Relaxed structures from a DFT study of the gas-phase protolysis Cu(Me-amd) + HCOOH → Cu(HCOO) + HMe-amd; HMe-amd: N,N'-dimethylacetamidine, Me-amd: N,N'-dimethylacetamidinate

They can include metastable forms and fragments. Learned potentials proposed many of the starting structures.

The products' complex (5 C, 1 Cu, 11 H, 2 N and 2 O atoms, singlet), relaxed in ωB97X-D3(BJ):
21
pbc="F F F"
Cu 0.561 1.782 1.152
C -1.123 -2.128 0.331
H -1.475 -2.319 1.353
H -0.417 -2.93 0.06
H -1.994 -2.174 -0.342
N -0.495 -0.819 0.333
C 0.082 -0.209 -0.713
C 0.095 -0.91 -2.047
H -0.376 -0.274 -2.81
H -0.427 -1.872 -2.024
H 1.134 -1.085 -2.365
N 0.621 0.973 -0.562
C 1.244 1.621 -1.71
H 1.659 2.586 -1.394
H 2.072 1.024 -2.13
H 0.521 1.819 -2.521
O 0.314 2.254 2.962
C -0.305 1.295 3.542
H -0.507 1.463 4.624
O -0.684 0.236 3.02
H -0.497 -0.334 1.239

The reactants' complex (5 C, 1 Cu, 11 H, 2 N and 2 O atoms, singlet), relaxed in ωB97X-D3(BJ):
21
pbc="F F F"
Cu -0.992 -0.045 1.042
C -0.412 1.182 -1.333
H -0.305 1.781 -0.387
H -0.615 1.901 -2.144
H -1.323 0.541 -1.23
N 0.774 0.438 -1.624
C 1.172 -0.466 -0.776
C 2.437 -1.201 -1.178
H 3.235 -1.062 -0.432
H 2.776 -0.807 -2.143
H 2.26 -2.284 -1.271
N 0.573 -0.796 0.396
C 1.185 -1.84 1.212
H 2.211 -1.585 1.535
H 0.591 -1.991 2.126
H 1.233 -2.816 0.695
O -2.61 0.697 1.786
C -3.204 1.694 1.405
H -4.137 2.029 1.889
O -2.844 2.476 0.417
H -2.006 2.156 0.013
